Relaxed structures from a DFT study of the reaction O-H* + SiMe3(NMe2) → O-SiMe3* + HNMe2 (first ligand exchange) on α-cristobalite SiO2(101) with 2.4 OSiMe3 and 2.4 OH per nm²

They can include metastable forms and reference structures, such as a clean host or a free molecule. Learned potentials proposed many of the starting structures, and made any amorphous part.

A slab (C12H48O64Si36), relaxed in r2SCAN+rVV10 with the first 40 atoms held:
160
Lattice="12.8567 0 0 -2.0524 12.6918 0 0 0 27.5" pbc="T T F"
H 7.08 2.814 6
H 3.353 5.987 6
H -0.375 9.16 6
H 8.755 12.333 6
H 1.73 0.184 6.474
H 10.859 3.357 6.474
H 7.132 6.53 6.474
H 3.405 9.703 6.474
O 5.86 1.102 7.332
O 2.133 4.275 7.332
O 11.262 7.448 7.332
O 7.535 10.621 7.332
Si 6.589 2.542 7.355
Si 2.862 5.715 7.355
Si -0.866 8.888 7.355
Si 8.264 12.061 7.355
Si 2.254 0.294 7.843
O 9.266 0.518 7.774
Si 11.383 3.467 7.843
O 5.539 3.691 7.774
Si 7.656 6.64 7.843
O 1.812 6.864 7.774
Si 3.929 9.813 7.843
O 10.942 10.037 7.774
O 0 2.816 7.898
O 9.129 5.989 7.898
O 5.402 9.162 7.898
O 1.675 12.335 7.898
Si 5.232 0.017 8.345
O 2.383 1.84 8.29
Si 1.505 3.19 8.345
O 11.512 5.013 8.29
Si 10.634 6.363 8.345
O 7.785 8.186 8.29
Si 6.907 9.536 8.345
O 4.058 11.358 8.29
O 7.806 2.577 8.414
O 4.078 5.75 8.414
O 0.351 8.923 8.414
O 9.48 12.096 8.414
Si 9.103 1.722 8.837
Si 5.376 4.892 8.847
Si 1.648 8.069 8.839
O 10.41 2.671 8.866
O 6.681 5.844 8.866
O 2.957 9.016 8.865
Si 10.778 11.235 8.855
O -0.774 12.19 8.865
O 5.282 0.634 9.837
O 10.677 7 9.828
O 6.944 10.148 9.846
O 1.514 3.802 9.851
O 8.882 1.125 10.313
O 5.177 4.295 10.333
O 1.427 7.488 10.323
O 10.588 10.641 10.345
O 9.621 5.062 11.224
O 2.123 11.402 11.231
Si 4.842 0.181 11.321
O 0.49 1.886 11.306
Si 10.256 6.548 11.318
O 5.889 8.217 11.258
Si 6.516 9.703 11.339
Si 1.125 3.371 11.362
O 11.095 0.581 11.659
O 7.377 3.771 11.717
O 3.638 6.94 11.655
Si 9.596 1.16 11.757
Si 5.864 4.321 11.796
Si 2.142 7.526 11.767
O -0.108 10.1 11.79
Si -1.618 10.669 11.829
O 3.735 1.208 11.888
O 9.143 7.561 11.9
O 5.402 10.714 11.93
O 0.027 4.371 12.008
O 6.114 0.222 12.312
Si 12.551 0.883 12.299
O 9.675 2.668 12.344
O 2.425 3.429 12.317
Si 8.872 4.066 12.26
O 11.545 6.6 12.283
Si 5.105 7.224 12.269
O 7.776 9.751 12.344
Si 1.393 10.423 12.301
O 5.907 5.828 12.39
O 2.209 9.027 12.374
O -1.554 12.18 12.409
O 8.726 0.232 12.739
Si 3.645 2.507 12.846
O 5.009 3.372 12.778
O 1.292 6.588 12.755
O 10.349 9.745 12.808
Si 5.319 12.049 12.845
Si -0.077 5.74 12.871
Si 9.006 8.848 12.877
O 12.452 1.485 13.801
O 8.893 4.678 13.761
O 5.035 7.831 13.772
O 1.438 11.066 13.791
H 12.077 2.363 13.916
H 8.465 5.526 13.915
H 4.677 8.716 13.894
H 1.082 11.951 13.917
O 3.394 1.999 14.35
O -0.3 5.439 14.435
O 8.738 8.325 14.365
H 0.044 8.529 14.376
O 5.142 11.656 14.392
H 7.676 2.093 14.668
H 11.223 8.25 14.84
H 5.977 1.695 14.932
H 3.952 4.95 15.171
C -0.604 8.192 15.19
H 9.879 0.186 15.317
C 6.973 1.64 15.374
H 0.969 3.669 15.394
H 2.327 6.834 15.413
H 6.418 9.861 15.392
H 6.981 6.01 15.552
H 5.297 3.952 15.72
Si -0.103 6.484 15.73
Si 5.417 12.578 15.76
Si 3.202 2.676 15.862
C 4.256 4.213 15.919
Si 8.152 8.151 15.905
H -0.484 8.909 16.005
H 0.846 2.04 16.058
C 1.392 2.984 16.129
H 8.64 5.679 16.087
H 5.706 8.413 16.097
C 6.563 9.086 16.145
C 7.79 6.35 16.208
C 7.232 12.585 16.187
H 6.982 2.261 16.274
C 1.679 6.572 16.253
H 7.6 11.622 16.54
H 2.042 5.641 16.686
H 10.653 5.774 16.843
H 9.712 9.83 16.834
H 3.338 11.729 16.768
H 4.212 4.7 16.896
H 3.287 0.471 16.973
H 9.472 0.63 16.973
H 1.789 7.356 17.008
H 4.842 1.293 17.121
C 3.765 1.441 17.13
H 1.216 3.4 17.125
C 11.711 5.788 17.103
H 10.329 8.205 17.123
C 9.424 8.809 17.096
H 6.564 9.565 17.125
C 4.378 11.797 17.089
H 7.424 6.236 17.233
H 12.012 4.759 17.315
H 4.724 10.785 17.298
H -1.031 6.367 18.023
H 4.408 12.364 18.023
H 3.483 1.786 18.129
H 9.005 8.828 18.105

A slab (C15H56O64Si37), relaxed in r2SCAN+rVV10 with the first 40 atoms held:
172
Lattice="12.8567 0 0 -2.0524 12.6918 0 0 0 27.5" pbc="T T F"
H 7.08 2.814 6
H 3.353 5.987 6
H -0.375 9.16 6
H 8.755 12.333 6
H 1.73 0.184 6.474
H 10.859 3.357 6.474
H 7.132 6.53 6.474
H 3.405 9.703 6.474
O 5.86 1.102 7.332
O 2.133 4.275 7.332
O 11.262 7.448 7.332
O 7.535 10.621 7.332
Si 6.589 2.542 7.355
Si 2.862 5.715 7.355
Si -0.866 8.888 7.355
Si 8.264 12.061 7.355
Si 2.254 0.295 7.843
O 9.267 0.518 7.773
Si 11.383 3.467 7.843
O 5.539 3.691 7.773
Si 7.656 6.64 7.843
O 1.812 6.864 7.773
Si 3.929 9.813 7.843
O 10.941 10.037 7.773
O 0 2.816 7.898
O 9.129 5.989 7.898
O 5.402 9.162 7.898
O 1.675 12.335 7.898
Si 5.232 0.017 8.345
O 2.383 1.84 8.29
Si 1.505 3.19 8.345
O 11.512 5.013 8.29
Si 10.634 6.363 8.345
O 7.785 8.186 8.29
Si 6.907 9.536 8.345
O 4.058 11.358 8.29
O 7.806 2.577 8.414
O 4.078 5.75 8.414
O 0.351 8.923 8.414
O 9.481 12.096 8.414
Si 9.106 1.721 8.838
Si 5.378 4.894 8.84
Si 1.648 8.069 8.834
Si 10.776 11.234 8.845
O 10.41 2.673 8.864
O 6.682 5.846 8.864
O 2.956 9.018 8.865
O -0.775 12.19 8.867
O 5.253 0.642 9.845
O 10.683 6.983 9.837
O 6.951 10.157 9.844
O 1.51 3.775 9.866
O 8.919 1.108 10.313
O 5.184 4.293 10.321
O 1.436 7.47 10.312
O 10.572 10.6 10.315
O 6.013 8.139 11.204
O 2.173 11.363 11.196
Si 4.889 0.138 11.338
O 9.793 4.971 11.26
Si 10.359 6.483 11.337
Si 6.597 9.639 11.332
O 0.591 1.846 11.382
Si 1.204 3.339 11.399
O 3.714 6.942 11.538
O 11.162 0.573 11.649
O 7.463 3.813 11.594
O -0.058 10.026 11.649
Si 5.937 4.3 11.748
Si 2.214 7.498 11.722
Si 9.644 1.108 11.753
Si -1.567 10.592 11.761
O 9.217 7.426 11.985
O 5.467 10.577 12.012
O 3.807 1.103 12.057
O 0.137 4.33 12.102
Si 5.163 7.194 12.206
Si 1.416 10.366 12.225
O 6.211 0.133 12.261
Si 12.621 0.817 12.311
O 2.562 3.397 12.276
Si 8.928 4.023 12.251
O 11.681 6.582 12.252
O 2.268 8.998 12.337
O 7.89 9.677 12.289
O 9.648 2.589 12.396
O 5.926 5.786 12.396
O -1.492 12.095 12.352
O 8.81 0.105 12.695
O 5.157 3.28 12.715
O 1.428 6.541 12.736
O 10.449 9.645 12.76
Si 3.755 2.495 12.886
Si 0.038 5.732 12.902
Si 9.092 8.774 12.879
Si 5.388 11.96 12.852
O 8.854 4.649 13.745
O 5.04 7.854 13.683
H 4.723 8.762 13.74
O 1.365 11.002 13.718
O 12.509 1.38 13.811
H 8.518 5.545 13.838
H 0.93 11.854 13.818
H -0.095 8.653 14.219
O 8.821 8.344 14.394
O 5.184 11.626 14.411
H 6.275 1.978 14.505
O 3.538 2.195 14.457
O -0.177 5.571 14.489
H 9.454 11.168 14.469
H 8.029 12.212 14.569
H 8.011 1.771 14.704
H 4.123 5.3 14.701
H 11.187 8.295 14.917
H 2.414 7.314 15.111
C -0.604 8.33 15.13
C 8.964 11.945 15.06
C 7.045 1.652 15.205
H 5.56 4.391 15.17
Si 12.164 0.698 15.287
H 1.19 3.929 15.448
C 4.554 4.673 15.485
H -0.957 11.727 15.538
H 7.305 5.913 15.746
Si 0.086 6.702 15.696
H 6.59 9.937 15.694
H 2.325 12.462 15.728
Si 4.813 12.565 15.744
H 1.762 0.654 15.752
Si 3.538 3.152 15.83
H 5.869 8.33 15.791
H 10.338 2.215 15.882
H -0.43 9.104 15.883
C 0.906 0.018 15.983
C 1.896 7.01 16.023
Si 8.311 8.165 15.961
H 8.719 11.507 16.031
H 7.049 2.342 16.051
H 9.032 5.766 16.095
H 3.06 10.912 16.108
H 11.883 2.974 16.232
C 6.656 8.969 16.191
C 11.338 2.031 16.287
C 1.776 3.521 16.272
C 8.134 6.346 16.313
C 3.13 11.988 16.288
H 4.643 5.291 16.382
H 2.432 6.166 16.448
H 1.288 2.61 16.619
H 1.969 7.843 16.73
H 9.969 9.854 16.76
H 7.021 12.632 16.897
H 1.745 4.23 17.101
H 11.03 5.897 17.058
C 9.57 8.906 17.123
H -1.186 12.573 17.067
H 5.263 1.966 17.235
C -0.758 6.042 17.219
C 6.008 12.324 17.153
H 11.229 1.755 17.339
C 4.219 2.258 17.313
H 10.414 8.236 17.288
H 6.464 9.116 17.257
H 7.9 6.207 17.373
H 2.962 12.168 17.351
H -0.338 5.079 17.514
H 6.037 11.304 17.533
H 3.629 1.372 17.551
H 7.72 0.279 17.968
H -0.633 6.73 18.06
H 9.099 9.089 18.093
H 4.129 2.946 18.16

A slab (C15H56O64Si37), relaxed in r2SCAN+rVV10 with the first 40 atoms held:
172
Lattice="12.8567 0 0 -2.0524 12.6918 0 0 0 27.5" pbc="T T F"
H 7.08 2.814 6
H 3.353 5.987 6
H -0.375 9.16 6
H 8.755 12.333 6
H 1.73 0.184 6.474
H 10.859 3.357 6.474
H 7.132 6.53 6.474
H 3.405 9.703 6.474
O 5.86 1.102 7.332
O 2.133 4.275 7.332
O 11.262 7.448 7.332
O 7.535 10.621 7.332
Si 6.589 2.542 7.355
Si 2.862 5.715 7.355
Si -0.866 8.888 7.355
Si 8.264 12.061 7.355
Si 2.254 0.295 7.843
O 9.267 0.518 7.773
Si 11.383 3.467 7.843
O 5.539 3.691 7.773
Si 7.656 6.64 7.843
O 1.812 6.864 7.773
Si 3.929 9.813 7.843
O 10.941 10.037 7.773
O 0 2.816 7.898
O 9.129 5.989 7.898
O 5.402 9.162 7.898
O 1.675 12.335 7.898
Si 5.232 0.017 8.345
O 2.383 1.84 8.29
Si 1.505 3.19 8.345
O 11.512 5.013 8.29
Si 10.634 6.363 8.345
O 7.785 8.186 8.29
Si 6.907 9.536 8.345
O 4.058 11.358 8.29
O 7.806 2.577 8.414
O 4.078 5.75 8.414
O 0.351 8.923 8.414
O 9.481 12.096 8.414
Si 9.106 1.722 8.838
Si 5.377 4.894 8.84
Si 1.648 8.07 8.833
Si 10.776 11.234 8.845
O 10.41 2.674 8.865
O 6.682 5.845 8.864
O 2.956 9.017 8.865
O -0.775 12.19 8.867
O 5.257 0.638 9.847
O 10.679 6.98 9.84
O 6.956 10.159 9.841
O 1.515 3.777 9.865
O 8.917 1.11 10.313
O 5.179 4.292 10.32
O 1.431 7.473 10.311
O 10.569 10.601 10.315
O 6.015 8.138 11.2
O 2.161 11.362 11.193
Si 4.88 0.136 11.337
O 9.781 4.978 11.272
Si 10.353 6.488 11.343
Si 6.595 9.64 11.326
O 0.575 1.852 11.37
Si 1.198 3.341 11.397
O 3.711 6.946 11.531
O 7.454 3.811 11.595
O 11.149 0.571 11.665
Si 5.929 4.301 11.749
Si 2.211 7.5 11.719
O -0.066 10.025 11.654
Si 9.632 1.11 11.759
Si -1.572 10.598 11.762
O 3.798 1.107 12.047
O 9.216 7.438 11.992
O 5.458 10.579 11.989
O 0.131 4.336 12.094
Si 5.159 7.197 12.202
Si 1.409 10.366 12.226
O 6.19 0.125 12.277
Si 12.614 0.825 12.31
O 2.549 3.393 12.286
Si 8.916 4.025 12.258
O 11.674 6.586 12.26
O 2.264 8.998 12.338
O 7.885 9.686 12.288
O -1.495 12.103 12.349
O 9.638 2.592 12.402
O 5.919 5.787 12.395
O 8.786 0.114 12.697
O 5.149 3.282 12.718
O 1.425 6.543 12.733
O 10.445 9.657 12.768
Si 5.375 11.95 12.849
Si 3.749 2.493 12.887
Si 0.035 5.735 12.9
Si 9.086 8.786 12.884
O 5.032 7.856 13.677
H 4.703 8.758 13.745
O 1.361 11.003 13.717
O 12.516 1.393 13.809
O 8.83 4.646 13.754
H 8.492 5.542 13.844
H 0.899 11.84 13.824
H -0.113 8.659 14.253
H 9.386 11.217 14.344
O 8.805 8.371 14.399
O 5.181 11.581 14.402
O 3.542 2.181 14.456
O -0.17 5.567 14.488
H 6.304 1.913 14.557
H 7.985 12.274 14.555
H 4.223 5.264 14.73
H 8.038 1.724 14.794
H 11.191 8.249 14.971
C 8.93 11.963 14.998
H 2.419 7.414 15.061
C -0.597 8.308 15.167
Si 12.158 0.683 15.27
C 7.062 1.584 15.269
H 5.619 4.321 15.25
H 1.201 3.891 15.4
C 4.607 4.625 15.529
H -0.978 11.691 15.471
H 1.751 0.606 15.738
Si 0.133 6.686 15.698
H 2.338 12.395 15.744
Si 3.543 3.127 15.837
H 5.942 7.944 15.828
H 6.405 9.644 15.756
Si 4.827 12.484 15.763
H 10.372 2.238 15.892
H -0.427 9.071 15.932
H 8.712 11.47 15.946
C -1.161 12.659 15.948
H 7.778 5.776 15.963
C 1.95 7.005 15.958
Si 8.39 8.183 15.993
H 7.034 2.257 16.129
H 9.529 5.96 16.1
H 3.063 10.841 16.126
C 1.775 3.513 16.246
C 6.622 8.689 16.241
C 11.355 2 16.308
H 11.938 2.921 16.306
H 2.517 6.13 16.265
C 3.14 11.916 16.305
H 4.677 5.24 16.431
C 8.571 6.378 16.414
H 10.219 9.818 16.495
H 1.294 2.601 16.601
H 2.044 7.756 16.749
H 7.043 12.483 16.9
H -1.202 12.487 17.027
H 1.709 4.239 17.058
H 11.771 5.03 17.091
C 9.524 9.214 17.077
C 6.03 12.171 17.15
H 11.215 1.681 17.344
H 5.223 1.889 17.25
C 4.182 2.197 17.317
C -0.65 6.016 17.26
H 6.414 8.792 17.31
H 2.973 12.098 17.368
H 3.574 1.317 17.531
H 8.494 6.247 17.498
H 6.053 11.13 17.474
H 11.408 6.668 17.618
H 10.118 8.582 17.742
H 8.939 9.89 17.707
H 7.756 0.082 18.004
H 0.083 5.923 18.065
H 4.09 2.872 18.174

A slab (C15H56O64Si37), relaxed in r2SCAN+rVV10 with the first 40 atoms held:
172
Lattice="12.8567 0 0 -2.0524 12.6918 0 0 0 27.5" pbc="T T F"
H 7.08 2.814 6
H 3.353 5.987 6
H -0.375 9.16 6
H 8.755 12.333 6
H 1.73 0.184 6.474
H 10.859 3.357 6.474
H 7.132 6.53 6.474
H 3.405 9.703 6.474
O 5.86 1.102 7.332
O 2.133 4.275 7.332
O 11.262 7.448 7.332
O 7.535 10.621 7.332
Si 6.589 2.542 7.355
Si 2.862 5.715 7.355
Si -0.866 8.888 7.355
Si 8.264 12.061 7.355
Si 2.254 0.295 7.843
O 9.267 0.518 7.773
Si 11.383 3.467 7.843
O 5.539 3.691 7.773
Si 7.656 6.64 7.843
O 1.812 6.864 7.773
Si 3.929 9.813 7.843
O 10.941 10.037 7.773
O 0 2.816 7.898
O 9.129 5.989 7.898
O 5.402 9.162 7.898
O 1.675 12.335 7.898
Si 5.232 0.017 8.345
O 2.383 1.84 8.29
Si 1.505 3.19 8.345
O 11.512 5.013 8.29
Si 10.634 6.363 8.345
O 7.785 8.186 8.29
Si 6.907 9.536 8.345
O 4.058 11.358 8.29
O 7.806 2.577 8.414
O 4.078 5.75 8.414
O 0.351 8.923 8.414
O 9.481 12.096 8.414
Si 9.106 1.722 8.839
Si 5.377 4.895 8.839
Si 1.648 8.068 8.834
Si 10.777 11.233 8.848
O 10.41 2.673 8.864
O 6.682 5.846 8.864
O 2.955 9.018 8.865
O -0.776 12.191 8.866
O 5.246 0.639 9.844
O 10.683 6.989 9.834
O 6.951 10.17 9.838
O 1.515 3.777 9.865
O 8.91 1.117 10.317
O 5.179 4.298 10.321
O 1.44 7.455 10.306
O 10.586 10.592 10.316
O 5.953 8.181 11.185
Si 4.86 0.181 11.346
O 9.761 4.998 11.257
Si 10.333 6.508 11.334
Si 6.567 9.668 11.324
O 2.149 11.402 11.258
O 0.57 1.879 11.4
Si 1.188 3.368 11.402
O 7.448 3.804 11.597
O 3.7 6.904 11.574
O 11.147 0.592 11.656
Si 5.932 4.322 11.747
Si 2.209 7.5 11.72
O -0.072 10.029 11.709
Si 9.635 1.133 11.759
Si -1.58 10.609 11.779
O 3.797 1.185 12.025
O 9.186 7.464 11.954
O 5.444 10.627 11.989
O 0.115 4.379 12.068
Si 5.157 7.206 12.203
O 6.183 0.183 12.273
Si 12.606 0.838 12.322
O 2.528 3.446 12.305
Si 8.91 4.041 12.251
O 11.639 6.611 12.27
O 2.303 9.015 12.284
O 7.842 9.692 12.304
Si 1.407 10.367 12.257
O -1.519 12.117 12.341
O 9.647 2.617 12.395
O 5.963 5.82 12.369
O 8.789 0.147 12.713
O 5.132 3.345 12.738
O 1.387 6.595 12.754
O 10.41 9.673 12.768
Si 5.365 12.003 12.839
Si 3.734 2.545 12.895
Si 0.009 5.762 12.898
Si 9.058 8.793 12.874
O 8.826 4.671 13.743
O 5.059 7.868 13.683
H 4.786 8.79 13.733
O 1.235 10.971 13.749
O 12.48 1.393 13.824
H 8.437 5.546 13.836
H -0.139 8.645 14.228
H 1.993 11.132 14.314
H 6.362 2.017 14.403
O 8.787 8.342 14.383
O 5.126 11.651 14.395
O 3.539 2.239 14.468
O -0.2 5.565 14.482
H 9.417 11.178 14.456
H 8.003 12.23 14.608
H 4.048 5.353 14.671
H 8.075 1.802 14.75
H 11.134 8.274 14.894
H 5.505 4.482 15.148
C -0.662 8.316 15.129
C 8.948 11.948 15.072
C 7.069 1.697 15.17
H 2.345 7.38 15.174
Si 12.162 0.693 15.297
H 1.147 3.921 15.459
C 4.494 4.749 15.464
H -0.934 11.746 15.476
H 2.267 12.594 15.619
H 7.187 5.975 15.713
Si 0.027 6.69 15.7
H 6.615 10.018 15.683
Si 4.774 12.622 15.711
H 1.755 0.66 15.763
Si 3.515 3.208 15.828
H 5.831 8.439 15.808
H 10.334 2.195 15.928
Si 8.271 8.184 15.949
H -0.511 9.091 15.884
C 0.906 0.007 15.971
H 7.005 2.399 16.003
H 8.727 11.496 16.042
H 8.9 5.759 16.098
C 1.827 7.016 16.064
H 2.974 11.017 16.09
C 6.648 9.053 16.188
C 3.049 12.105 16.205
C 11.336 2.007 16.325
H 11.877 2.952 16.292
C 1.747 3.527 16.279
C 8.021 6.373 16.298
H 4.575 5.384 16.35
H 2.378 6.16 16.445
H 1.29 2.599 16.622
H 1.876 7.807 16.82
H 9.962 9.826 16.777
H 6.949 12.449 16.914
H 10.957 5.838 17.006
H -1.193 12.518 17.048
H 1.696 4.231 17.113
C 9.551 8.875 17.118
H 5.274 2.064 17.237
C -0.84 6.009 17.201
C 5.896 12.319 17.163
C 4.231 2.36 17.325
H 10.385 8.188 17.257
H 6.48 9.221 17.255
H 2.843 12.318 17.254
H 11.231 1.704 17.37
H 7.758 6.242 17.352
H -0.406 5.055 17.506
H 3.641 1.487 17.608
H 5.76 11.336 17.611
H 7.697 0.376 17.921
H -0.758 6.697 18.046
H 4.161 3.078 18.148
H 9.09 9.038 18.096

A slab (C15H56O64Si37), relaxed in r2SCAN+rVV10 with the first 40 atoms held:
172
Lattice="12.8567 0 0 -2.0524 12.6918 0 0 0 27.5" pbc="T T F"
H 7.08 2.814 6
H 3.353 5.987 6
H -0.375 9.16 6
H 8.755 12.333 6
H 1.73 0.184 6.474
H 10.859 3.357 6.474
H 7.132 6.53 6.474
H 3.405 9.703 6.474
O 5.86 1.102 7.332
O 2.133 4.275 7.332
O 11.262 7.448 7.332
O 7.535 10.621 7.332
Si 6.589 2.542 7.355
Si 2.862 5.715 7.355
Si -0.866 8.888 7.355
Si 8.264 12.061 7.355
Si 2.254 0.294 7.843
O 9.266 0.518 7.774
Si 11.383 3.467 7.843
O 5.539 3.691 7.774
Si 7.656 6.64 7.843
O 1.812 6.864 7.774
Si 3.929 9.813 7.843
O 10.942 10.037 7.774
O 0 2.816 7.898
O 9.129 5.989 7.898
O 5.402 9.162 7.898
O 1.675 12.335 7.898
Si 5.232 0.017 8.345
O 2.383 1.84 8.29
Si 1.505 3.19 8.345
O 11.512 5.013 8.29
Si 10.634 6.363 8.345
O 7.785 8.186 8.29
Si 6.907 9.536 8.345
O 4.058 11.358 8.29
O 7.806 2.577 8.414
O 4.078 5.75 8.414
O 0.351 8.923 8.414
O 9.48 12.096 8.414
Si 9.106 1.721 8.838
Si 5.377 4.894 8.842
Si 1.648 8.069 8.835
Si 10.776 11.234 8.846
O 10.41 2.673 8.865
O 6.682 5.846 8.864
O 2.956 9.017 8.864
O -0.776 12.19 8.867
O 5.258 0.642 9.844
O 10.682 6.988 9.835
O 6.951 10.159 9.843
O 1.508 3.777 9.864
O 8.918 1.107 10.312
O 5.185 4.295 10.324
O 1.435 7.474 10.314
O 10.571 10.601 10.315
O 5.997 8.155 11.211
O 2.165 11.374 11.2
Si 4.883 0.148 11.338
O 9.773 4.986 11.255
Si 10.346 6.495 11.335
Si 6.589 9.653 11.333
O 0.577 1.858 11.385
Si 1.192 3.35 11.398
O 7.454 3.809 11.612
O 3.705 6.941 11.551
O 11.157 0.568 11.653
Si 2.207 7.505 11.727
O -0.062 10.028 11.656
Si 9.643 1.115 11.753
Si 5.931 4.307 11.756
Si -1.571 10.596 11.763
O 3.799 1.125 12.038
O 9.204 7.446 11.973
O 5.463 10.601 12.003
O 0.125 4.348 12.09
Si 5.156 7.201 12.213
Si 1.412 10.374 12.229
O 6.196 0.146 12.272
Si 12.616 0.821 12.313
O 2.546 3.411 12.281
Si 8.926 4.029 12.253
O 11.663 6.594 12.256
O 2.269 9.008 12.336
O 7.878 9.691 12.296
O -1.49 12.102 12.349
O 9.661 2.602 12.382
O 5.929 5.797 12.395
O 8.799 0.131 12.706
O 5.139 3.299 12.728
O 1.411 6.559 12.744
O 10.442 9.654 12.763
Si 3.74 2.506 12.883
Si 0.023 5.744 12.9
Si 9.081 8.785 12.879
Si 5.381 11.978 12.856
O 5.035 7.855 13.693
O 1.36 11.011 13.722
O 12.502 1.376 13.815
O 8.866 4.645 13.751
H 4.709 8.76 13.754
H 0.887 11.843 13.826
H 8.495 5.525 13.862
H -0.077 8.664 14.255
O 3.514 2.183 14.448
O 8.813 8.349 14.392
O 5.186 11.632 14.413
H 6.193 1.937 14.526
O -0.193 5.57 14.485
H 9.487 11.142 14.478
H 8.047 12.169 14.532
H 7.938 1.805 14.717
H 4.128 5.28 14.759
H 11.185 8.305 14.908
C 8.973 11.919 15.048
C -0.611 8.329 15.148
C 6.979 1.645 15.222
H 5.547 4.346 15.234
H 2.392 7.315 15.152
Si 12.156 0.685 15.286
H 1.162 3.913 15.438
C 4.538 4.633 15.537
H -0.981 11.703 15.585
H 1.759 0.631 15.711
H 7.236 5.937 15.695
Si 0.061 6.689 15.704
H 6.591 9.961 15.674
Si 3.502 3.116 15.837
H 5.843 8.367 15.794
H 2.363 12.243 15.779
Si 4.835 12.553 15.763
H 10.327 2.206 15.854
H -0.451 9.089 15.917
C 0.901 0.015 15.987
Si 8.283 8.164 15.952
H 8.709 11.49 16.017
H 6.958 2.334 16.069
H 8.95 5.746 16.09
C 1.869 6.984 16.052
C 6.642 8.997 16.182
C 11.314 2.008 16.284
H 11.866 2.948 16.26
C 1.739 3.496 16.263
C 8.06 6.346 16.285
H 3.235 10.803 16.283
H 4.619 5.231 16.449
C 3.208 11.893 16.372
H 2.401 6.125 16.453
H 1.245 2.585 16.6
H 9.124 0.066 16.837
H 1.941 7.793 16.786
H 9.918 9.84 16.822
H 10.988 5.854 17.016
H 1.705 4.199 17.097
C 9.544 8.865 17.135
C 6.092 12.379 17.128
H -1.169 12.621 17.077
C -0.806 6.014 17.207
H 6.459 9.159 17.247
H 11.173 1.715 17.327
H 5.201 1.909 17.256
C 4.148 2.175 17.306
H 7.793 6.206 17.337
H 10.403 8.204 17.252
H 3.026 12.142 17.418
H 3.57 1.266 17.479
H -0.38 5.055 17.506
H 6.207 11.364 17.504
H 7.791 0.309 17.957
H -0.714 6.698 18.054
H 9.082 8.982 18.119
H 4.009 2.82 18.18
